Relaxed structures: Nb(110) on HfO2(210) (polar orthorhombic hafnia structure)

The metal film is strained to fit the substrate, and the learned potential PET-MAD placed it. DFT then relaxed the substrate's upper half and the film's two nearest planes, with the rest of the film rigid.

The substrate's slab alone (32 Hf and 64 O atoms), relaxed in r2SCAN+rVV10:
96
Lattice="0 -10.0897 0 11.3171 -5.0449 0 0 0 28.7226" pbc="T T F"
O 10.199 -14.251 5.508
O 10.199 -9.206 5.508
O 4.4 -8.933 5.5
O 4.4 -3.888 5.5
Hf 5.941 -9.956 6.146
Hf 5.941 -4.911 6.146
O 7.528 -8.741 6.277
Hf 0.212 -8.022 6.303
O 7.528 -3.696 6.277
Hf 0.212 -2.978 6.303
O 7.642 -11.219 6.505
O 1.828 -9.152 6.467
O 7.642 -6.174 6.505
O 1.828 -4.107 6.467
O 1.839 -6.641 6.583
O 1.839 -1.596 6.583
O 5.185 -11.697 6.861
Hf 3.475 -7.803 6.874
O 5.185 -6.652 6.861
Hf 3.475 -2.758 6.874
Hf 9.126 -9.978 7.008
Hf 9.126 -4.933 7.008
O 10.366 -11.705 7.223
O 10.366 -6.66 7.223
Hf 7.016 -12.53 7.928
Hf 7.016 -7.485 7.928
O 11.048 -14.156 8.012
O 5.681 -9.193 7.959
O 11.048 -9.111 8.012
O 5.681 -4.148 7.959
Hf 1.586 -10.247 8.193
Hf 1.586 -5.202 8.193
O 3.173 -8.876 8.583
O 3.173 -3.831 8.583
O 8.513 -13.867 8.686
O 8.513 -8.822 8.686
O 3.252 -11.385 8.79
O 3.252 -6.34 8.79
O 8.553 -11.365 8.994
O 8.553 -6.32 8.994
Hf 10.24 -12.608 9.221
Hf 10.24 -7.563 9.221
O 0.805 -6.847 9.258
O 0.805 -1.802 9.258
O 5.848 -11.919 9.529
Hf 4.739 -10.086 9.523
O 5.848 -6.874 9.529
Hf 4.739 -5.041 9.523
O 1.339 -9.371 10.227
O 1.339 -4.326 10.227
Hf 2.493 -7.629 10.269
Hf 2.493 -2.584 10.269
Hf 8.379 -10.014 10.544
O 6.462 -9.358 10.54
Hf 8.379 -4.969 10.544
O 6.462 -4.313 10.54
O 10.041 -13.845 10.828
O 10.041 -8.8 10.828
O 4.003 -8.882 11.026
O 4.003 -3.837 11.026
O 10.063 -11.302 11.115
O 10.063 -6.257 11.115
O 4.078 -11.418 11.227
O 4.078 -6.373 11.227
Hf 5.686 -7.708 11.606
Hf 5.686 -2.663 11.606
O 7.538 -11.589 11.771
O 1.571 -6.665 11.828
O 7.538 -6.544 11.771
O 1.571 -1.62 11.828
Hf 0.246 -9.994 11.896
Hf 0.246 -4.949 11.896
O 8.203 -9.124 12.556
O 8.203 -4.079 12.556
Hf 9.445 -12.461 12.795
Hf 9.445 -7.416 12.795
Hf 3.793 -10.324 12.918
O 2.067 -9.167 12.906
Hf 3.793 -5.279 12.918
O 2.067 -4.122 12.906
O 5.417 -9.144 13.217
O 5.417 -4.099 13.217
O 10.926 -13.717 13.306
O 5.443 -11.655 13.33
O 10.926 -8.672 13.306
O 5.443 -6.61 13.33
O 11.06 -11.24 13.53
Hf 7.051 -10.507 13.467
O 11.06 -6.195 13.53
Hf 7.051 -5.462 13.467
Hf 1.321 -7.423 13.642
Hf 1.321 -2.378 13.642
O 8.384 -11.674 14.286
O 8.384 -6.629 14.286
O 2.856 -6.399 14.293
O 2.856 -1.354 14.293

The strained film alone (60 Nb atoms), relaxed in r2SCAN+rVV10:
60
Lattice="0 -10.0897 0 11.3171 -5.0449 0 0 0 28.7226" pbc="T T F"
Nb 9.434 -13.863 16.546
Nb 7.171 -12.182 16.546
Nb 4.907 -10.5 16.546
Nb 9.434 -10.5 16.546
Nb 2.644 -8.818 16.546
Nb 7.171 -8.818 16.546
Nb 0.38 -7.137 16.546
Nb 4.907 -7.137 16.546
Nb 9.434 -7.137 16.546
Nb 2.644 -5.455 16.546
Nb 7.171 -5.455 16.546
Nb 0.38 -3.774 16.546
Nb 4.907 -3.774 16.546
Nb 2.644 -2.092 16.546
Nb 0.381 -0.41 16.546
Nb 4.906 -12.183 18.801
Nb 9.433 -12.183 18.801
Nb 2.642 -10.501 18.801
Nb 7.169 -10.501 18.801
Nb 0.379 -8.82 18.801
Nb 4.906 -8.82 18.801
Nb 9.433 -8.82 18.801
Nb 2.642 -7.138 18.801
Nb 7.169 -7.138 18.801
Nb 0.379 -5.456 18.801
Nb 4.906 -5.456 18.801
Nb 9.433 -5.456 18.801
Nb 2.642 -3.775 18.801
Nb 7.169 -3.775 18.801
Nb 0.379 -2.093 18.801
Nb 9.434 -13.865 21.153
Nb 7.17 -12.184 21.153
Nb 4.907 -10.502 21.153
Nb 9.434 -10.502 21.153
Nb 2.643 -8.82 21.153
Nb 7.17 -8.82 21.153
Nb 0.38 -7.139 21.153
Nb 4.907 -7.139 21.153
Nb 9.434 -7.139 21.153
Nb 2.643 -5.457 21.153
Nb 7.17 -5.457 21.153
Nb 0.38 -3.776 21.153
Nb 4.907 -3.776 21.153
Nb 2.643 -2.094 21.153
Nb 0.38 -0.412 21.153
Nb 4.907 -12.184 23.483
Nb 9.434 -12.184 23.483
Nb 2.643 -10.502 23.483
Nb 7.17 -10.502 23.483
Nb 0.38 -8.82 23.483
Nb 4.907 -8.82 23.483
Nb 9.434 -8.82 23.483
Nb 2.643 -7.139 23.483
Nb 7.17 -7.139 23.483
Nb 0.38 -5.457 23.483
Nb 4.907 -5.457 23.483
Nb 9.434 -5.457 23.483
Nb 2.643 -3.776 23.483
Nb 7.17 -3.776 23.483
Nb 0.38 -2.094 23.483
